Relaxed structures: P63/mmc RhTe(10-11) on P42/mnm MgF2(110)

3 cells of RhTe(10-11) on 4 of MgF2(110), with [01-1-1] along [1-12]; the film is strained by +0.7% and −2.7% in the plane and +1.8% along its normal. The learned potential PET-MAD placed the film on the substrate, for up to three pairs of terminations. DFT then relaxed up to 6 Å on each side of the interface, with the rest of the substrate held and the rest of the film rigid, and the same atoms of each slab alone.

The interface (96 F, 48 Mg, 24 Rh and 24 Te atoms), relaxed in r2SCAN+rVV10:
192
Lattice="6.0533 6.4861 0 -6.0533 6.4861 0 0 0 44.8" pbc="T T F"
F -0.003 0.006 6.966
F -3.029 6.492 6.966
F -0.003 6.492 6.966
F 3.024 6.492 6.966
Mg -4.542 6.487 8.117
Mg -1.515 6.487 8.117
Mg 1.512 6.487 8.117
Mg 4.538 6.487 8.117
F -1.512 2.018 8.165
F 1.515 2.018 8.165
F -1.511 4.469 8.153
F 1.515 4.469 8.153
F -1.512 8.504 8.165
F 1.515 8.504 8.165
F -1.511 10.955 8.153
F 1.515 10.955 8.153
Mg -3.025 3.244 8.372
Mg 0.002 3.243 8.372
Mg 3.028 3.244 8.372
Mg 0.002 9.73 8.372
F -3.029 6.482 9.523
F -0.002 6.482 9.523
F 3.025 6.482 9.523
F -0.002 12.968 9.523
F -3.027 3.248 10.279
F 0 3.248 10.279
F 3.027 3.248 10.279
F 0 9.734 10.279
Mg 0 0 11.496
F -4.539 5.201 11.534
F -1.513 5.201 11.534
F 1.514 5.201 11.534
F 4.541 5.201 11.534
Mg -3.026 6.486 11.496
Mg 0 6.486 11.496
Mg 3.027 6.486 11.496
F -4.54 7.774 11.528
F -1.513 7.774 11.528
F 1.514 7.774 11.528
F 4.54 7.774 11.528
Mg -1.513 3.245 11.576
Mg 1.513 3.245 11.576
Mg -1.513 9.731 11.576
Mg 1.513 9.731 11.576
F -3.027 3.243 12.826
F 0 3.243 12.826
F 3.027 3.243 12.826
F 0 9.729 12.826
F 0 0 13.51
F -3.027 6.486 13.51
F 0 6.486 13.51
F 3.027 6.486 13.51
F -1.513 1.963 14.79
F 1.513 1.963 14.79
Mg -3.027 3.243 14.79
Mg 0 3.243 14.79
Mg 3.027 3.243 14.79
F -1.513 4.523 14.79
F 1.513 4.523 14.79
Mg -4.54 6.486 14.79
Mg -1.513 6.486 14.79
Mg 1.513 6.486 14.79
Mg 4.54 6.486 14.79
F -1.513 8.45 14.79
F 1.513 8.45 14.79
Mg 0 9.729 14.79
F -1.513 11.009 14.79
F 1.513 11.009 14.79
F 0 0 16.069
F -3.027 6.486 16.069
F 0 6.486 16.069
F 3.027 6.486 16.069
F -3.027 3.243 16.753
F 0 3.243 16.753
F 3.027 3.243 16.753
F 0 9.729 16.753
Mg 0 0 18.033
Mg -1.513 3.243 18.033
Mg 1.513 3.243 18.033
F -4.54 5.206 18.033
F -1.513 5.206 18.033
F 1.513 5.206 18.033
F 4.54 5.206 18.033
Mg -3.027 6.486 18.033
Mg 0 6.486 18.033
Mg 3.027 6.486 18.033
F -4.54 7.766 18.033
F -1.513 7.766 18.033
F 1.513 7.766 18.033
F 4.54 7.766 18.033
Mg -1.513 9.729 18.033
Mg 1.513 9.729 18.033
F -3.027 3.243 19.312
F 0 3.243 19.312
F 3.027 3.243 19.312
F 0 9.729 19.312
F 0 0 19.996
F -3.027 6.486 19.996
F 0 6.486 19.996
F 3.027 6.486 19.996
F -1.516 1.962 21.256
F 1.521 1.962 21.256
Mg -3.025 3.242 21.296
Mg 0.003 3.237 21.281
F -1.511 4.529 21.302
F 1.516 4.53 21.302
Mg -4.539 6.493 21.286
Mg -1.517 6.493 21.264
Mg 1.521 6.493 21.265
Mg 4.542 6.492 21.288
F -1.512 8.452 21.264
F 1.516 8.451 21.261
Mg -3.023 9.728 21.297
Mg 0.003 9.726 21.305
F -1.509 11.017 21.313
F 1.514 11.017 21.311
F 0.003 6.539 22.54
F 0.005 0.042 22.587
F -3.015 6.517 22.578
F 3.02 6.517 22.583
F 0.007 3.155 23.229
F -3.019 9.664 23.266
F 0.009 9.662 23.282
F 3.03 9.66 23.262
F -4.528 5.211 24.514
F -1.466 5.205 24.468
F 1.478 5.206 24.479
F 4.549 5.21 24.508
Mg -3.003 6.448 24.543
Mg 0.006 6.485 24.46
Mg -1.489 3.198 24.574
Mg 1.504 3.202 24.578
Mg 3.019 6.448 24.552
Mg -6.045 6.479 24.558
Mg -1.514 9.723 24.615
Mg 1.537 9.721 24.619
F -4.499 7.704 24.676
F -1.494 7.729 24.67
F 1.505 7.727 24.679
F 4.52 7.702 24.675
F 0.006 3.21 25.757
F -2.975 3.363 25.801
F 2.999 3.365 25.805
F 0.012 9.824 25.828
Rh -2.166 5.186 27.283
Rh 2.359 5.186 27.271
Rh 0.079 11.661 27.367
Te 0.096 0.989 28.327
Te -1.984 7.464 28.299
Te 2.178 7.461 28.296
Te 0.097 4.614 28.484
Rh -1.861 2.772 28.788
Rh 2.053 2.772 28.791
Te -3.988 4.442 28.84
Rh 0.091 9.157 28.754
Te -1.883 10.928 28.848
Rh 0.107 6.728 30.075
Rh -3.945 6.802 30.116
Rh 4.149 6.804 30.119
Te -1.891 2.689 31.347
Te 2.1 2.686 31.349
Te 0.105 9.1 31.343
Rh -3.927 4.419 31.64
Rh -1.918 10.907 31.643
Rh 0.104 4.447 31.7
Te -1.912 6.177 31.816
Te 2.119 6.176 31.818
Te 0.103 12.661 31.833
Rh 0.108 2.025 33.058
Rh -1.909 8.511 33.058
Rh 2.126 8.511 33.058
Te -3.934 4.355 34.379
Te 0.102 4.355 34.379
Te -1.916 10.841 34.379
Rh -1.909 6.162 34.626
Rh 2.126 6.162 34.626
Rh 0.109 12.649 34.626
Te -3.928 7.909 34.733
Te 0.108 7.909 34.733
Te 4.143 7.909 34.733
Rh -1.919 3.711 36.084
Rh 2.117 3.711 36.084
Rh 0.099 10.197 36.084
Rh -3.94 7.689 37.293
Rh 0.096 7.689 37.293
Rh 4.131 7.689 37.293
Te -1.925 6.038 37.378
Te 2.111 6.038 37.378
Te 0.093 12.524 37.378
Te 0.095 2.93 37.81
Te -1.923 9.416 37.81
Te 2.113 9.416 37.81

The strained slab of P63/mmc RhTe(10-11) alone (24 Rh and 24 Te atoms), relaxed in r2SCAN+rVV10:
48
Lattice="6.0533 6.4861 0 -6.0533 6.4861 0 0 0 24" pbc="T T F"
Rh -1.865 5.2 6.819
Rh 2.17 5.2 6.819
Rh 0.153 11.686 6.819
Te 0.152 1.068 7.668
Te -1.865 7.554 7.668
Te 2.17 7.554 7.668
Te -3.883 4.487 8.129
Te 0.153 4.487 8.129
Te 4.188 4.487 8.129
Rh -1.864 2.745 8.175
Rh 2.171 2.745 8.175
Rh 0.153 9.231 8.175
Rh -3.885 6.805 9.476
Rh 0.151 6.805 9.476
Rh 4.186 6.805 9.476
Te -1.866 2.649 10.745
Te 2.169 2.649 10.745
Te 0.152 9.136 10.745
Rh -3.884 4.394 10.937
Rh 0.151 4.394 10.937
Rh -1.866 10.88 10.937
Te -1.866 6.167 11.192
Te 2.169 6.167 11.192
Te 0.151 12.653 11.192
Rh 0.153 2.034 12.431
Rh -1.865 8.521 12.431
Rh 2.171 8.521 12.431
Te -3.889 4.364 13.752
Te 0.146 4.364 13.752
Te -1.872 10.851 13.752
Rh -1.865 6.172 13.999
Rh 2.171 6.172 13.999
Rh 0.153 12.658 13.999
Te -3.884 7.919 14.106
Te 0.152 7.919 14.106
Te 4.187 7.919 14.106
Rh -1.875 3.721 15.457
Rh 2.161 3.721 15.457
Rh 0.143 10.207 15.457
Rh -3.896 7.699 16.666
Rh 0.14 7.699 16.666
Rh 4.176 7.699 16.666
Te -1.88 6.048 16.752
Te 2.155 6.048 16.752
Te 0.137 12.534 16.752
Te 0.139 2.94 17.183
Te -1.878 9.426 17.183
Te 2.157 9.426 17.183

The interface (96 F, 48 Mg, 24 Rh and 24 Te atoms), relaxed in r2SCAN+rVV10:
192
Lattice="6.0533 6.4861 0 -6.0533 6.4861 0 0 0 44.8" pbc="T T F"
F -0.003 0.006 6.707
F -3.029 6.492 6.707
F -0.003 6.492 6.707
F 3.024 6.492 6.707
F -1.512 2.018 7.905
F 1.515 2.018 7.905
F -1.511 4.469 7.894
F 1.515 4.469 7.894
Mg -4.542 6.487 7.857
Mg -1.515 6.487 7.857
Mg 1.512 6.487 7.857
Mg 4.538 6.487 7.857
F -1.512 8.504 7.905
F 1.515 8.504 7.905
F -1.511 10.955 7.894
F 1.515 10.955 7.894
Mg -3.025 3.244 8.112
Mg 0.002 3.243 8.112
Mg 3.028 3.244 8.112
Mg 0.002 9.73 8.112
F -3.029 6.482 9.263
F -0.002 6.482 9.263
F 3.025 6.482 9.263
F -0.002 12.968 9.263
F -3.027 3.248 10.02
F 0 3.248 10.02
F 3.027 3.248 10.02
F 0 9.734 10.02
Mg 0 0 11.236
Mg -3.026 6.486 11.236
Mg 0 6.486 11.236
Mg 3.027 6.486 11.236
Mg -1.513 3.245 11.317
Mg 1.513 3.245 11.317
F -4.539 5.201 11.274
F -1.513 5.201 11.274
F 1.514 5.201 11.274
F 4.541 5.201 11.274
F -4.54 7.774 11.269
F -1.513 7.774 11.269
F 1.514 7.774 11.269
F 4.54 7.774 11.269
Mg -1.513 9.731 11.317
Mg 1.513 9.731 11.317
F -3.027 3.243 12.567
F 0 3.243 12.567
F 3.027 3.243 12.567
F 0 9.729 12.567
F 0 0 13.251
F -3.027 6.486 13.251
F 0 6.486 13.251
F 3.027 6.486 13.251
F -1.513 1.963 14.53
F 1.513 1.963 14.53
Mg -3.027 3.243 14.53
Mg 0 3.243 14.53
Mg 3.027 3.243 14.53
F -1.513 4.523 14.53
F 1.513 4.523 14.53
Mg -4.54 6.486 14.53
Mg -1.513 6.486 14.53
Mg 1.513 6.486 14.53
Mg 4.54 6.486 14.53
F -1.513 8.45 14.53
F 1.513 8.45 14.53
Mg 0 9.729 14.53
F -1.513 11.009 14.53
F 1.513 11.009 14.53
F 0 0 15.81
F -3.027 6.486 15.81
F 0 6.486 15.81
F 3.027 6.486 15.81
F -3.027 3.243 16.494
F 0 3.243 16.494
F 3.027 3.243 16.494
F 0 9.729 16.494
Mg 0 0 17.773
Mg -1.513 3.243 17.773
Mg 1.513 3.243 17.773
F -4.54 5.206 17.773
F -1.513 5.206 17.773
F 1.513 5.206 17.773
F 4.54 5.206 17.773
Mg -3.027 6.486 17.773
Mg 0 6.486 17.773
Mg 3.027 6.486 17.773
F -4.54 7.766 17.773
F -1.513 7.766 17.773
F 1.513 7.766 17.773
F 4.54 7.766 17.773
Mg -1.513 9.729 17.773
Mg 1.513 9.729 17.773
F -3.027 3.243 19.053
F 0 3.243 19.053
F 3.027 3.243 19.053
F 0 9.729 19.053
F 0 0 19.737
F -3.027 6.486 19.737
F 0 6.486 19.737
F 3.027 6.486 19.737
F -1.508 1.951 21.047
Mg -3.025 3.241 21.029
F -1.508 4.52 21.006
F 1.514 4.522 21.012
Mg -4.54 6.475 20.993
Mg -1.508 6.476 21.004
Mg 1.514 6.476 21.018
Mg 4.534 6.476 21.006
F -1.519 8.437 21.048
F 1.513 8.435 21.041
Mg -0.003 9.727 21.03
F -1.519 11.006 21.007
F 1.513 11.005 20.999
F 1.514 1.952 21.053
Mg 0.003 3.242 21.052
Mg 3.024 3.243 21.053
F -3.027 6.44 22.287
F 0 6.443 22.323
F 3.027 6.443 22.325
F 0.001 12.926 22.29
F -3.019 3.287 22.982
F 0.013 3.307 23.029
F 3.015 3.308 23.033
F -0.01 9.774 22.984
Mg -6.046 6.484 24.212
Mg -3.033 6.483 24.207
Mg -0.008 6.494 24.274
Mg 3.033 6.495 24.278
F -4.538 7.736 24.263
F -1.535 7.729 24.278
F 1.512 7.723 24.302
F 4.56 7.729 24.28
Mg 1.513 9.725 24.325
Mg -1.514 3.241 24.36
Mg 1.513 3.241 24.422
F -4.54 5.25 24.394
F -1.523 5.251 24.441
F 4.549 5.251 24.448
Mg -1.512 9.727 24.366
F 1.512 5.249 24.497
F 0.017 9.659 25.497
F 3.012 9.661 25.491
F -0.032 3.139 25.582
F -2.998 9.624 25.59
Te -4.588 7.277 27.746
Te -0.532 7.312 27.727
Te 3.468 7.314 27.725
Rh -0.533 2.636 28.176
Te -2.566 4.279 28.193
Te 1.467 4.296 28.197
Rh -2.584 9.123 28.168
Te -0.553 10.766 28.194
Rh 1.466 9.123 28.25
Rh -2.556 6.61 29.457
Rh 1.468 6.608 29.473
Rh 5.487 6.61 29.459
Te -0.556 2.469 30.719
Te -2.565 8.958 30.713
Te 1.467 8.93 30.775
Rh -2.58 4.175 30.907
Rh 1.466 4.177 30.911
Rh -0.538 10.661 30.907
Te -4.586 6.017 31.166
Te -0.554 6.008 31.173
Te 3.487 6.007 31.174
Rh 1.466 1.867 32.455
Rh -0.556 8.351 32.46
Rh 3.487 8.351 32.461
Te -2.571 4.213 33.708
Te 1.465 4.213 33.708
Te -0.553 10.699 33.708
Rh -4.583 5.97 33.956
Rh -0.548 5.97 33.956
Rh 3.488 5.97 33.956
Te -0.55 1.262 34.14
Te -2.568 7.748 34.14
Te 1.467 7.748 34.14
Rh -0.559 3.586 35.449
Rh -2.577 10.072 35.449
Rh 1.458 10.072 35.449
Te -4.586 5.942 36.73
Te -0.551 5.942 36.73
Te 3.485 5.942 36.73
Rh -0.544 1.209 36.778
Rh -2.562 7.695 36.778
Rh 1.474 7.695 36.778
Te -2.563 2.866 37.285
Te 1.472 2.866 37.285
Te -0.546 9.352 37.285
Rh -2.571 5.251 38.075
Rh 1.465 5.251 38.075
Rh -0.553 11.738 38.075

The strained slab of P63/mmc RhTe(10-11) alone (24 Rh and 24 Te atoms), relaxed in r2SCAN+rVV10:
48
Lattice="6.0533 6.4861 0 -6.0533 6.4861 0 0 0 24" pbc="T T F"
Te -4.589 7.402 6.844
Te -0.554 7.402 6.843
Te 3.482 7.403 6.843
Te -2.571 4.309 7.125
Te 1.465 4.309 7.122
Te -0.553 10.795 7.123
Rh -0.552 2.647 7.415
Rh -2.571 9.134 7.415
Rh 1.465 9.133 7.415
Rh -2.572 6.591 8.545
Rh 1.463 6.59 8.545
Rh 5.498 6.591 8.545
Rh -2.572 4.086 9.85
Rh 1.464 4.085 9.846
Rh -0.554 10.572 9.848
Te -0.554 2.364 9.917
Te -2.571 8.85 9.917
Te 1.464 8.85 9.917
Te -4.589 5.925 10.252
Te -0.553 5.925 10.252
Te 3.482 5.925 10.252
Rh 1.464 1.833 11.59
Rh -0.554 8.318 11.59
Rh 3.481 8.318 11.591
Te -2.573 4.159 12.826
Te 1.463 4.159 12.826
Te -0.555 10.645 12.826
Rh -4.585 5.915 13.074
Rh -0.55 5.915 13.074
Rh 3.486 5.915 13.074
Te -0.552 1.207 13.258
Te -2.57 7.693 13.258
Te 1.466 7.693 13.258
Rh -0.561 3.531 14.567
Rh -2.579 10.017 14.567
Rh 1.457 10.017 14.567
Te -4.588 5.888 15.848
Te -0.552 5.888 15.848
Te 3.483 5.888 15.848
Rh -0.546 1.154 15.896
Rh -2.564 7.64 15.896
Rh 1.472 7.64 15.896
Te -2.565 2.811 16.403
Te 1.47 2.811 16.403
Te -0.547 9.297 16.403
Rh -2.573 5.197 17.193
Rh 1.463 5.197 17.193
Rh -0.555 11.683 17.193
